Relaxed structures: I-42d CuGaS2(110) on R-3m NaTmS2(10-14)

3 cells of CuGaS2(110) on 4 of NaTmS2(10-14), with [1-10] along [1-210]; the film is strained by +3.9% and +1.3% in the plane and −1.5% along its normal. The learned potential PET-MAD placed the film on the substrate, for up to three pairs of terminations. DFT then relaxed up to 6 Å on each side of the interface, with the rest of the substrate held and the rest of the film rigid, and the same atoms of each slab alone.

The interface (36 Cu, 36 Ga, 28 Na, 128 S and 28 Tm atoms), relaxed in r2SCAN+rVV10:
256
Lattice="-7.792 0 0 -3.896 -15.8918 0 0 0 53.76" pbc="T T F"
S -9.737 -9.449 6.854
S -5.841 -9.449 6.854
S -5.841 -1.503 6.854
S -1.945 -1.503 6.854
Na -7.789 -11.514 6.985
Na -3.893 -11.514 6.985
Na -7.789 -3.568 6.985
Na -3.893 -3.568 6.985
S -9.739 -13.684 7.066
S -5.843 -13.684 7.066
S -5.843 -5.738 7.066
S -1.947 -5.738 7.066
Tm -7.791 -15.616 7.153
Tm -3.895 -15.616 7.153
Tm -7.791 -7.67 7.153
Tm -3.895 -7.67 7.153
S -7.792 -15.461 9.801
S -3.896 -15.461 9.801
Tm -9.741 -13.531 9.8
Tm -5.844 -13.531 9.8
Na -9.741 -9.603 9.794
Na -5.845 -9.603 9.794
S -7.792 -7.515 9.801
S -3.896 -7.515 9.801
Tm -5.844 -5.585 9.8
Tm -1.948 -5.585 9.8
Na -5.845 -1.657 9.794
Na -1.949 -1.657 9.794
S -7.793 -11.655 9.892
S -3.897 -11.655 9.892
S -7.793 -3.709 9.892
S -3.897 -3.709 9.892
S -9.74 -13.479 12.569
S -5.844 -13.479 12.569
S -5.844 -5.533 12.569
S -1.948 -5.533 12.569
Na -7.792 -15.587 12.652
Na -3.896 -15.587 12.652
Tm -7.792 -11.614 12.652
Tm -3.896 -11.614 12.652
S -9.74 -9.749 12.735
S -5.844 -9.749 12.735
Na -7.792 -7.641 12.652
Na -3.896 -7.641 12.652
Tm -7.792 -3.668 12.652
Tm -3.896 -3.668 12.652
S -5.844 -1.803 12.735
S -1.948 -1.803 12.735
S -7.792 -11.569 15.35
S -3.896 -11.569 15.35
S -7.792 -3.623 15.35
S -3.896 -3.623 15.35
Na -9.74 -13.677 15.433
Na -5.844 -13.677 15.433
Tm -9.74 -9.704 15.433
Tm -5.844 -9.704 15.433
Na -5.844 -5.731 15.433
Na -1.948 -5.731 15.433
Tm -5.844 -1.758 15.433
Tm -1.948 -1.758 15.433
S -7.792 -15.785 15.517
S -3.896 -15.785 15.517
S -7.792 -7.839 15.517
S -3.896 -7.839 15.517
S -9.74 -9.659 18.131
S -5.844 -9.659 18.131
S -5.844 -1.713 18.131
S -1.948 -1.713 18.131
Tm -7.792 -15.739 18.214
Tm -3.896 -15.739 18.214
Na -7.792 -11.767 18.214
Na -3.896 -11.767 18.214
Tm -7.792 -7.793 18.214
Tm -3.896 -7.793 18.214
Na -7.792 -3.821 18.214
Na -3.896 -3.821 18.214
S -9.74 -13.874 18.298
S -5.844 -13.874 18.298
S -5.844 -5.928 18.298
S -1.948 -5.928 18.298
S -7.787 -7.739 20.856
S -3.898 -7.739 20.865
S -7.796 -15.665 20.994
S -3.893 -15.661 20.984
Tm -9.735 -13.792 21.038
Na -9.74 -9.801 20.96
Na -5.846 -9.79 20.965
Tm -5.838 -5.884 20.955
Tm -1.95 -5.872 20.963
Na -1.951 -1.952 20.975
Tm -5.851 -13.777 21.121
S -7.792 -3.99 21.073
S -3.891 -3.998 21.074
Na -5.837 -1.953 21.084
S -7.803 -11.942 21.172
S -3.889 -11.946 21.177
S -5.854 -5.989 23.58
S -1.929 -5.921 23.558
S -9.759 -9.853 23.715
Na -7.863 -7.868 23.682
S -5.828 -9.744 23.841
Na -3.822 -7.834 23.76
Tm -7.735 -4.152 23.758
Tm -3.942 -4.162 23.794
Na -7.792 -0.239 23.773
Na -3.877 -0.249 23.814
S -5.853 -13.552 23.871
Tm -3.89 -11.672 23.876
Tm -7.806 -11.647 23.919
S -9.734 -13.565 24.028
S -5.84 -2.32 24.079
S -1.939 -2.387 24.344
Cu -5.794 -14.309 26.16
Ga -5.939 -9.552 26.239
Cu -9.675 -9.487 26.173
Cu -5.777 -3.424 26.152
S -3.937 -15.626 26.329
S -3.899 -4.82 26.346
S -7.796 -15.507 26.392
Ga -9.848 -14.49 26.358
S -7.8 -10.751 26.444
S -3.897 -10.601 26.437
S -7.792 -4.729 26.395
Ga -2.026 -3.558 26.401
S -5.832 -7.757 27.79
S -1.915 -7.777 27.872
Cu -3.86 -6.48 27.973
Ga -7.778 -6.44 27.976
S -5.835 -13.065 28.157
S -9.734 -13.046 28.165
S -5.839 -2.291 28.152
S -1.94 -2.262 28.239
Cu -7.772 -1.05 28.151
Ga -3.898 -1.046 28.164
Ga -3.89 -11.866 28.329
Cu -7.78 -11.876 28.401
Cu -5.817 -8.974 29.812
Ga -9.727 -9.028 29.881
S -7.758 -5.121 29.895
S -3.897 -5.115 29.899
Ga -5.823 -3.781 29.917
S -7.785 -15.633 30.034
S -3.884 -15.623 30.016
Cu -9.723 -14.41 29.992
Ga -5.841 -14.415 29.991
S -7.77 -10.279 29.998
S -3.886 -10.298 29.99
Cu -1.933 -3.837 29.954
S -9.718 -13.008 31.792
S -5.838 -13.011 31.797
Ga -7.778 -11.724 31.795
Cu -3.885 -11.738 31.797
S -5.822 -7.711 31.792
S -1.942 -7.713 31.797
Cu -7.781 -6.441 31.797
Ga -3.882 -6.427 31.795
S -5.838 -2.416 31.797
S -1.926 -2.414 31.792
Ga -7.778 -1.129 31.795
Cu -3.885 -1.144 31.797
S -7.784 -15.658 33.64
S -3.872 -15.658 33.647
Ga -9.725 -14.373 33.643
Cu -5.829 -14.387 33.643
S -7.768 -10.361 33.647
S -3.888 -10.36 33.64
Cu -9.725 -9.09 33.643
Ga -5.829 -9.075 33.643
S -7.784 -5.063 33.64
S -3.872 -5.064 33.647
Cu -5.829 -3.793 33.643
Ga -1.933 -3.778 33.643
S -9.733 -13.011 35.494
S -5.822 -13.008 35.489
Cu -7.781 -11.738 35.494
Ga -3.882 -11.724 35.492
S -5.838 -7.713 35.494
S -1.926 -7.711 35.489
Ga -7.778 -6.427 35.492
Cu -3.885 -6.441 35.494
S -5.822 -2.414 35.489
S -1.942 -2.416 35.494
Cu -7.781 -1.144 35.494
Ga -3.882 -1.129 35.492
S -7.768 -15.658 37.343
S -3.888 -15.658 37.337
Cu -9.725 -14.387 37.34
Ga -5.829 -14.373 37.34
S -7.784 -10.36 37.337
S -3.872 -10.361 37.343
Ga -9.725 -9.075 37.34
Cu -5.829 -9.09 37.34
S -7.768 -5.064 37.343
S -3.888 -5.063 37.337
Ga -5.829 -3.778 37.34
Cu -1.933 -3.793 37.34
S -9.718 -13.008 39.185
S -5.838 -13.011 39.191
Ga -7.778 -11.724 39.188
Cu -3.885 -11.738 39.191
S -5.822 -7.711 39.185
S -1.942 -7.713 39.191
Cu -7.781 -6.441 39.191
Ga -3.882 -6.427 39.188
S -5.838 -2.416 39.191
S -1.926 -2.414 39.185
Ga -7.778 -1.129 39.188
Cu -3.885 -1.144 39.191
S -7.784 -15.658 41.033
S -3.872 -15.658 41.04
Ga -9.725 -14.373 41.037
Cu -5.829 -14.387 41.037
S -7.768 -10.361 41.04
S -3.888 -10.36 41.033
Cu -9.725 -9.09 41.037
Ga -5.829 -9.075 41.037
S -7.784 -5.063 41.033
S -3.872 -5.064 41.04
Cu -5.829 -3.793 41.037
Ga -1.933 -3.778 41.037
S -9.737 -12.993 42.883
S -5.812 -13.022 42.873
Cu -7.761 -11.746 42.926
Ga -3.891 -11.713 42.891
S -5.841 -7.696 42.883
S -1.916 -7.724 42.873
Ga -7.787 -6.416 42.891
Cu -3.865 -6.449 42.926
S -5.812 -2.427 42.873
S -1.945 -2.398 42.883
Cu -7.761 -1.151 42.926
Ga -3.891 -1.119 42.891
S -11.611 -15.61 44.745
S -7.774 -15.619 44.721
Ga -5.791 -14.41 44.734
S -7.715 -10.312 44.745
S -3.878 -10.322 44.721
Ga -9.687 -9.112 44.734
S -7.774 -5.025 44.721
S -3.819 -5.015 44.745
Ga -5.791 -3.815 44.734
Cu -9.655 -14.165 44.871
Cu -5.758 -8.868 44.871
Cu -1.862 -3.571 44.871
Ga -7.901 -12.158 46.045
Ga -4.005 -6.861 46.045
Ga -7.901 -1.563 46.045
Cu -3.812 -12.119 46.075
Cu -7.708 -6.822 46.075
Cu -3.812 -1.525 46.075
S -5.864 -13.046 46.553
S -1.968 -7.749 46.553
S -5.864 -2.452 46.553
S -9.723 -13.04 46.85
S -5.827 -7.743 46.85
S -1.931 -2.446 46.85

The strained slab of I-42d CuGaS2(110) alone (36 Cu, 36 Ga and 72 S atoms), relaxed in r2SCAN+rVV10:
144
Lattice="-7.792 0 0 -3.896 -15.8918 0 0 0 34.56" pbc="T T F"
S -3.89 -15.67 6.863
S -7.787 -10.373 6.863
S -3.891 -5.075 6.863
S -7.807 -15.663 7.13
S -3.912 -10.366 7.13
S -7.808 -5.068 7.13
Ga -9.848 -14.773 7.641
Cu -5.759 -14.731 7.599
Ga -5.953 -9.476 7.641
Cu -9.655 -9.433 7.598
Ga -2.057 -4.179 7.641
Cu -5.76 -4.135 7.598
Cu -7.709 -11.531 8.821
Cu -3.814 -6.234 8.821
Cu -7.713 -0.938 8.821
S -9.67 -12.934 8.953
S -5.83 -12.95 8.979
Ga -3.852 -11.729 8.952
S -1.935 -7.652 8.979
S -5.774 -7.637 8.953
Ga -7.748 -6.432 8.952
S -5.831 -2.355 8.979
S -1.879 -2.34 8.953
Ga -3.853 -1.135 8.952
S -7.765 -15.65 10.821
S -3.894 -15.621 10.809
Cu -9.705 -14.362 10.778
Ga -5.844 -14.348 10.812
S -3.869 -10.353 10.821
S -7.79 -10.323 10.809
Ga -9.74 -9.05 10.812
Cu -5.809 -9.065 10.778
S -7.765 -5.055 10.821
S -3.894 -5.026 10.809
Ga -5.844 -3.753 10.812
Cu -1.913 -3.768 10.778
S -9.714 -12.988 12.655
S -5.833 -12.99 12.66
Ga -7.774 -11.704 12.658
Cu -3.881 -11.718 12.66
S -5.818 -7.691 12.655
S -1.937 -7.693 12.66
Cu -7.777 -6.421 12.66
Ga -3.878 -6.406 12.658
S -5.833 -2.396 12.66
S -1.922 -2.393 12.655
Ga -7.774 -1.109 12.658
Cu -3.881 -1.123 12.66
S -7.78 -15.637 14.503
S -3.868 -15.638 14.51
Ga -9.721 -14.352 14.506
Cu -5.824 -14.367 14.506
S -7.764 -10.341 14.51
S -3.884 -10.34 14.503
Cu -9.72 -9.07 14.506
Ga -5.825 -9.055 14.506
S -7.78 -5.043 14.503
S -3.868 -5.043 14.51
Cu -5.825 -3.772 14.506
Ga -1.929 -3.758 14.506
S -9.729 -12.99 16.357
S -5.818 -12.988 16.352
Cu -7.777 -11.718 16.357
Ga -3.878 -11.704 16.355
S -5.833 -7.693 16.357
S -1.922 -7.691 16.352
Ga -7.774 -6.406 16.355
Cu -3.881 -6.421 16.357
S -5.818 -2.393 16.352
S -1.937 -2.396 16.357
Cu -7.777 -1.123 16.357
Ga -3.878 -1.109 16.355
S -7.764 -15.638 18.206
S -3.884 -15.637 18.2
Cu -9.72 -14.367 18.203
Ga -5.825 -14.352 18.203
S -7.78 -10.34 18.2
S -3.868 -10.341 18.206
Ga -9.721 -9.055 18.203
Cu -5.824 -9.07 18.203
S -7.764 -5.043 18.206
S -3.884 -5.043 18.2
Ga -5.825 -3.758 18.203
Cu -1.928 -3.772 18.203
S -9.714 -12.988 20.048
S -5.818 -7.691 20.048
S -1.922 -2.393 20.048
S -5.833 -12.99 20.054
Ga -7.774 -11.704 20.051
Cu -3.881 -11.718 20.054
S -1.937 -7.693 20.054
Cu -7.777 -6.421 20.054
Ga -3.878 -6.406 20.051
S -5.833 -2.396 20.054
Ga -7.774 -1.109 20.051
Cu -3.881 -1.123 20.054
S -7.78 -15.637 21.896
S -3.868 -15.638 21.903
Ga -9.721 -14.352 21.9
Cu -5.824 -14.367 21.9
S -7.764 -10.341 21.903
S -3.884 -10.34 21.896
Cu -9.72 -9.07 21.9
Ga -5.825 -9.055 21.9
S -7.78 -5.043 21.896
S -3.868 -5.043 21.903
Cu -5.825 -3.772 21.9
Ga -1.929 -3.758 21.9
S -9.733 -12.973 23.745
S -5.808 -13.001 23.736
S -5.837 -7.675 23.745
S -1.912 -7.704 23.736
S -5.808 -2.407 23.736
S -1.941 -2.378 23.745
Cu -7.757 -11.726 23.789
Ga -3.887 -11.693 23.753
Ga -7.783 -6.395 23.753
Cu -3.861 -6.428 23.789
Cu -7.757 -1.131 23.789
Ga -3.887 -1.098 23.753
S -11.607 -15.589 25.608
S -7.77 -15.599 25.584
Ga -5.786 -14.389 25.597
S -7.711 -10.292 25.608
S -3.874 -10.301 25.584
Ga -9.682 -9.092 25.597
S -7.77 -5.004 25.584
S -3.815 -4.995 25.608
Ga -5.787 -3.795 25.597
Cu -9.65 -14.145 25.734
Cu -5.754 -8.848 25.734
Cu -1.858 -3.55 25.734
Ga -7.897 -12.138 26.908
Cu -3.808 -12.099 26.938
Cu -7.704 -6.802 26.938
Ga -4.001 -6.84 26.908
Ga -7.897 -1.543 26.908
Cu -3.808 -1.504 26.938
S -5.86 -13.026 27.415
S -1.964 -7.729 27.415
S -5.86 -2.431 27.415
S -9.719 -13.02 27.712
S -5.823 -7.723 27.712
S -1.927 -2.425 27.712
